Relaxed structures: Pm-3m KZnF3(100) on Fd-3m CoCr2O4(100)

2 cells of KZnF3(100) on 1 of CoCr2O4(100), with [01-1] along [011]; the film is strained by +2.9% and +2.9% in the plane and −1.8% along its normal. The learned potential PET-MAD placed the film on the substrate, for up to three pairs of terminations. DFT then relaxed up to 6 Å on each side of the interface, with the rest of the substrate held and the rest of the film rigid, and the same atoms of each slab alone.

The interface (9 Co, 18 Cr, 30 F, 10 K, 36 O and 10 Zn atoms), relaxed in r2SCAN+rVV10:
113
Lattice="5.8707 0 0 0 5.8707 0 0 0 51.84" pbc="T T F"
O 1.274 0.943 6.731
O 4.358 5.596 6.708
Cr 2.889 0.494 7.074
Co 5.846 0.055 7.766
O 2.992 1.593 8.821
O 2.875 4.175 8.872
Cr 1.483 2.883 9.018
O 0.007 4.242 8.998
O 5.824 1.663 9.08
Cr 4.352 2.994 9.072
Co 2.94 5.802 10.005
O 1.328 2.924 10.981
O 4.535 2.963 11.005
Cr 0.02 4.411 11.04
O 1.333 0.003 11.137
Cr 5.854 1.473 11.058
O 4.54 5.866 11.14
Co 2.923 2.937 12.116
O 0 1.339 13.042
O 0 4.532 13.042
Cr 1.468 0 13.133
Cr 4.403 0 13.133
O 2.935 1.339 13.223
O 2.935 4.532 13.223
Co 0 2.935 14.17
O 1.596 0 15.117
O 4.275 0 15.117
Cr 2.935 1.468 15.208
Cr 2.935 4.403 15.208
O 1.596 2.935 15.299
O 4.275 2.935 15.299
Co 0 0 16.246
O 2.935 1.596 17.193
O 2.935 4.275 17.193
Cr 1.468 2.935 17.284
Cr 4.403 2.935 17.284
O 0 1.596 17.375
O 0 4.275 17.375
Co 2.935 0 18.322
O 1.339 2.935 19.269
O 4.532 2.935 19.269
Cr 0 1.468 19.359
Cr 0 4.403 19.359
O 1.339 0 19.45
O 4.532 0 19.45
Co 2.936 2.912 20.398
O 0.01 1.33 21.336
O 0.003 4.525 21.333
Cr 4.417 0.003 21.438
Cr 1.462 5.858 21.434
O 2.933 1.32 21.531
O 2.952 4.529 21.511
Co 0.067 2.922 22.511
Cr 2.94 4.342 23.42
O 1.601 5.819 23.424
O 4.272 5.848 23.383
Cr 2.913 1.449 23.496
O 1.694 2.941 23.499
O 4.308 2.888 23.621
Co 5.853 5.858 24.579
F 3.114 1.378 25.44
Cr 4.605 2.768 25.557
O 0.132 1.546 25.723
O 5.197 4.489 25.763
Zn 1.315 1.324 27.184
F 3.76 2.993 27.32
Zn 4.389 4.988 27.424
F 2.723 0.086 27.686
F 5.801 0.237 28.144
F 1.472 2.053 29.141
F 4.246 4.485 29.402
K 4.244 1.78 29.503
K 1.453 4.615 29.526
Zn 1.377 1.764 31.232
F 2.827 0.301 31.274
F 5.804 0.298 31.274
F 5.8 3.2 31.34
Zn 4.329 4.686 31.314
F 2.835 3.201 31.399
F 1.381 1.753 33.264
K 4.317 1.753 33.264
K 1.381 4.689 33.264
F 4.317 4.689 33.264
F 2.849 0.286 35.246
F 5.784 0.286 35.246
Zn 1.381 1.753 35.246
F 2.849 3.221 35.246
F 5.784 3.221 35.246
Zn 4.317 4.689 35.246
F 1.381 1.753 37.228
K 4.317 1.753 37.228
K 1.381 4.689 37.228
F 4.317 4.689 37.228
F 2.849 0.286 39.209
F 5.784 0.286 39.209
Zn 1.381 1.753 39.209
F 2.849 3.221 39.209
F 5.784 3.221 39.209
Zn 4.317 4.689 39.209
K 4.315 1.751 41.139
K 1.38 4.687 41.139
F 1.382 1.754 41.187
F 4.317 4.689 41.187
F 2.848 0.289 43.123
F 5.784 0.284 43.122
F 2.849 3.22 43.122
F 5.783 3.224 43.123
Zn 1.379 1.753 43.181
Zn 4.314 4.688 43.181
K 4.318 1.755 44.919
K 1.383 4.691 44.919
F 1.378 1.755 45.131
F 4.314 4.691 45.131

The strained slab of Pm-3m KZnF3(100) alone (30 F, 10 K and 10 Zn atoms), relaxed in r2SCAN+rVV10:
50
Lattice="5.8707 0 0 0 5.8707 0 0 0 32" pbc="T T F"
F 2.929 0.189 7.081
F 5.865 0.359 7.08
F 2.759 3.125 7.081
F 5.694 3.295 7.081
Zn 1.377 1.74 7.155
Zn 4.312 4.677 7.155
K 4.313 1.743 9.044
K 1.377 4.676 9.043
F 1.376 1.74 9.112
F 4.311 4.676 9.112
F 2.844 0.272 11.075
F 5.779 0.272 11.075
Zn 1.377 1.74 11.088
F 2.845 3.207 11.074
F 5.78 3.207 11.074
Zn 4.312 4.676 11.088
F 1.377 1.74 13.057
K 4.312 1.74 13.057
K 1.377 4.675 13.057
F 4.312 4.675 13.057
F 2.845 0.272 15.039
F 5.78 0.272 15.039
Zn 1.377 1.74 15.039
F 2.845 3.207 15.039
F 5.78 3.207 15.039
Zn 4.312 4.675 15.039
F 1.377 1.74 17.021
K 4.312 1.74 17.021
K 1.377 4.675 17.021
F 4.312 4.675 17.021
F 2.845 0.272 19.002
F 5.78 0.272 19.002
Zn 1.377 1.74 19.002
F 2.845 3.207 19.002
F 5.78 3.207 19.002
Zn 4.312 4.675 19.002
K 4.311 1.738 20.932
K 1.375 4.673 20.932
F 1.378 1.74 20.98
F 4.313 4.675 20.98
F 2.844 0.275 22.916
F 5.78 0.271 22.915
F 2.845 3.206 22.915
F 5.779 3.21 22.916
Zn 1.374 1.739 22.974
Zn 4.31 4.674 22.974
K 4.314 1.742 24.712
K 1.378 4.677 24.712
F 1.374 1.741 24.924
F 4.309 4.677 24.924

The interface (9 Co, 18 Cr, 30 F, 10 K, 36 O and 10 Zn atoms), relaxed in r2SCAN+rVV10:
113
Lattice="5.8707 0 0 0 5.8707 0 0 0 53.76" pbc="T T F"
O 4.264 0.396 7.447
O 1.461 2.316 7.835
Cr 2.861 1.28 7.917
Co 5.339 0.039 8.917
Cr 1.395 2.934 9.639
O 2.88 4.177 9.768
O 2.974 1.539 9.851
O 5.774 4.269 9.861
O 5.75 1.637 9.998
Cr 4.267 2.959 10.087
Co 2.92 5.746 10.926
O 1.301 2.946 11.806
Cr 0.012 1.48 11.961
O 4.528 2.964 11.965
Cr 0.025 4.402 11.963
O 1.327 5.868 12.049
O 4.547 5.855 12.049
Co 2.854 2.935 13.001
O 0 1.339 13.948
O 0 4.532 13.948
Cr 1.468 0 14.039
Cr 4.403 0 14.039
O 2.935 1.339 14.13
O 2.935 4.532 14.13
Co 0 2.935 15.077
O 1.596 0 16.024
O 4.275 0 16.024
Cr 2.935 1.468 16.115
Cr 2.935 4.403 16.115
O 1.596 2.935 16.206
O 4.275 2.935 16.206
Co 0 0 17.152
O 2.935 1.596 18.099
O 2.935 4.275 18.099
Cr 1.468 2.935 18.19
Cr 4.403 2.935 18.19
O 0 1.596 18.281
O 0 4.275 18.281
Co 2.935 0 19.228
O 1.339 2.935 20.175
O 4.532 2.935 20.175
Cr 0 1.468 20.266
Cr 0 4.403 20.266
O 1.339 0 20.357
O 4.532 0 20.357
Co 2.933 2.89 21.315
O 5.868 1.324 22.245
O 0.001 4.526 22.25
Cr 1.463 0.003 22.34
Cr 4.4 5.869 22.342
O 2.933 4.527 22.415
O 2.933 1.312 22.468
Co 0.048 2.898 23.42
Cr 2.906 4.309 24.312
O 4.266 5.819 24.306
O 1.671 2.9 24.406
O 1.603 5.823 24.355
Cr 2.929 1.441 24.532
O 4.279 2.929 24.523
Co 5.853 5.471 25.307
O 3.285 1.507 26.407
Cr 4.53 2.832 26.481
O 5.755 4.161 26.568
Zn 2.97 1.219 28.439
F 4.561 2.712 28.4
F 1.631 2.803 28.549
Zn 0.234 4.336 28.516
F 4.495 5.71 28.596
F 1.562 5.758 28.569
F 3.086 1.377 30.446
K 0.104 1.332 30.468
F 0.073 4.175 30.461
K 3.073 4.231 30.47
Zn 3.05 1.315 32.424
Zn 0.114 4.246 32.44
F 1.581 5.713 32.406
F 4.519 5.715 32.434
F 1.58 2.78 32.452
F 4.516 2.782 32.465
K 0.113 1.312 34.407
F 3.049 1.312 34.407
F 0.113 4.247 34.407
K 3.049 4.247 34.407
Zn 3.049 1.312 36.389
F 1.581 2.78 36.389
F 4.516 2.78 36.389
Zn 0.113 4.247 36.389
F 1.581 5.715 36.389
F 4.516 5.715 36.389
K 0.113 1.312 38.37
F 3.049 1.312 38.37
F 0.113 4.247 38.37
K 3.049 4.247 38.37
Zn 3.049 1.312 40.352
F 1.581 2.78 40.352
F 4.516 2.78 40.352
Zn 0.113 4.247 40.352
F 1.581 5.715 40.352
F 4.516 5.715 40.352
K 0.112 1.31 42.282
F 3.049 1.312 42.329
F 0.114 4.248 42.329
K 3.047 4.245 42.282
Zn 3.046 1.311 44.324
F 1.58 2.783 44.266
F 4.516 2.778 44.265
Zn 0.11 4.247 44.324
F 1.581 5.714 44.265
F 4.515 5.718 44.266
K 0.115 1.314 46.062
K 3.05 4.25 46.062
F 3.046 1.314 46.273
F 0.11 4.249 46.273

The interface (9 Co, 18 Cr, 30 F, 10 K, 36 O and 10 Zn atoms), relaxed in r2SCAN+rVV10:
113
Lattice="5.8707 0 0 0 5.8707 0 0 0 53.76" pbc="T T F"
O 4.264 0.396 7.405
O 1.461 2.316 7.793
Cr 2.861 1.28 7.875
Co 5.339 0.039 8.875
Cr 1.395 2.934 9.597
O 2.88 4.177 9.726
O 2.974 1.539 9.809
O 5.774 4.269 9.819
O 5.75 1.637 9.956
Cr 4.267 2.959 10.045
Co 2.92 5.746 10.884
O 1.301 2.946 11.764
Cr 0.012 1.48 11.919
O 4.528 2.964 11.923
Cr 0.025 4.402 11.921
O 1.327 5.868 12.007
O 4.547 5.855 12.006
Co 2.854 2.935 12.959
O 0 1.339 13.906
O 0 4.532 13.906
Cr 1.468 0 13.997
Cr 4.403 0 13.997
O 2.935 1.339 14.088
O 2.935 4.532 14.088
Co 0 2.935 15.035
O 1.596 0 15.982
O 4.275 0 15.982
Cr 2.935 1.468 16.073
Cr 2.935 4.403 16.073
O 1.596 2.935 16.163
O 4.275 2.935 16.163
Co 0 0 17.11
O 2.935 1.596 18.057
Cr 1.468 2.935 18.148
Cr 4.403 2.935 18.148
O 2.935 4.275 18.057
O 0 1.596 18.239
O 0 4.275 18.239
Co 2.935 0 19.186
O 1.339 2.935 20.133
O 4.532 2.935 20.133
Cr 0 1.468 20.224
Cr 0 4.403 20.224
O 1.339 0 20.315
O 4.532 0 20.315
Co 2.933 2.886 21.265
O 5.867 1.329 22.206
O 0.002 4.523 22.209
Cr 1.462 0.007 22.294
Cr 4.4 5.868 22.293
O 2.933 1.312 22.414
O 2.927 4.528 22.353
Co 0.046 2.898 23.398
Cr 2.909 4.302 24.245
O 4.277 5.807 24.247
O 1.609 5.811 24.315
O 1.668 2.893 24.399
Cr 2.95 1.425 24.493
O 4.268 2.937 24.499
Co 5.869 5.399 25.244
O 3.313 1.465 26.33
Cr 4.287 2.976 26.486
O 5.564 4.242 26.59
F 4.027 3.025 28.432
K 4.068 0.135 28.606
F 1.133 0.301 28.557
K 1.192 3.086 28.606
Zn 1.13 0.186 30.453
F 5.503 1.668 30.526
Zn 4.073 3.105 30.505
F 5.524 4.543 30.465
F 2.627 4.556 30.46
F 2.627 1.671 30.557
F 1.122 0.155 32.437
K 4.063 0.177 32.477
K 1.127 3.124 32.477
F 4.069 3.155 32.483
Zn 1.127 0.185 34.435
F 2.594 1.653 34.435
F 5.53 1.653 34.435
Zn 4.062 3.12 34.435
F 2.594 4.588 34.435
F 5.53 4.588 34.435
F 1.127 0.185 36.416
K 4.062 0.185 36.416
K 1.127 3.12 36.416
F 4.062 3.12 36.416
Zn 1.127 0.185 38.398
F 2.594 1.653 38.398
F 5.53 1.653 38.398
Zn 4.062 3.12 38.398
F 2.594 4.588 38.398
F 5.53 4.588 38.398
F 1.127 0.185 40.38
K 4.062 0.185 40.38
K 1.127 3.12 40.38
F 4.062 3.12 40.38
Zn 1.124 0.184 42.351
F 2.594 1.651 42.353
F 5.527 1.656 42.354
Zn 4.059 3.12 42.351
F 2.592 4.591 42.354
F 5.529 4.587 42.353
F 1.126 0.186 44.323
F 4.062 3.122 44.323
K 4.059 0.185 44.392
K 1.123 3.12 44.392
Zn 1.124 0.184 46.285
F 2.589 1.654 46.335
F 5.53 1.656 46.335
Zn 4.059 3.119 46.285
F 2.594 4.592 46.335
F 5.525 4.589 46.335

The strained slab of Pm-3m KZnF3(100) alone (30 F, 10 K and 10 Zn atoms), relaxed in r2SCAN+rVV10:
50
Lattice="5.8707 0 0 0 5.8707 0 0 0 32" pbc="T T F"
F 1.114 0.196 7.09
F 4.05 3.131 7.09
K 4.051 0.195 7.301
K 1.116 3.131 7.301
Zn 1.114 0.193 9.039
Zn 4.05 3.128 9.039
F 2.585 1.661 9.095
F 5.518 1.663 9.095
F 2.583 4.599 9.095
F 5.52 4.597 9.095
F 1.116 0.194 11.032
F 4.051 3.129 11.032
K 4.052 0.195 11.08
K 1.117 3.13 11.08
Zn 1.116 0.194 13.009
F 2.584 1.662 13.009
F 5.519 1.662 13.009
Zn 4.052 3.13 13.009
F 2.584 4.597 13.009
F 5.519 4.597 13.009
F 1.116 0.194 14.991
K 4.052 0.194 14.991
K 1.116 3.13 14.991
F 4.052 3.13 14.991
Zn 1.116 0.194 16.973
F 2.584 1.662 16.973
F 5.519 1.662 16.973
Zn 4.052 3.13 16.973
F 2.584 4.597 16.973
F 5.519 4.597 16.973
F 1.116 0.194 18.955
K 4.052 0.194 18.955
K 1.116 3.13 18.955
F 4.052 3.13 18.955
Zn 1.113 0.194 20.926
F 2.583 1.661 20.928
F 5.517 1.665 20.928
Zn 4.049 3.129 20.926
F 2.582 4.601 20.928
F 5.519 4.596 20.928
F 1.116 0.195 22.898
F 4.051 3.131 22.898
K 4.049 0.194 22.966
K 1.113 3.13 22.966
Zn 1.113 0.193 24.86
F 2.579 1.663 24.909
F 5.519 1.665 24.91
Zn 4.049 3.128 24.86
F 2.584 4.601 24.91
F 5.514 4.598 24.909
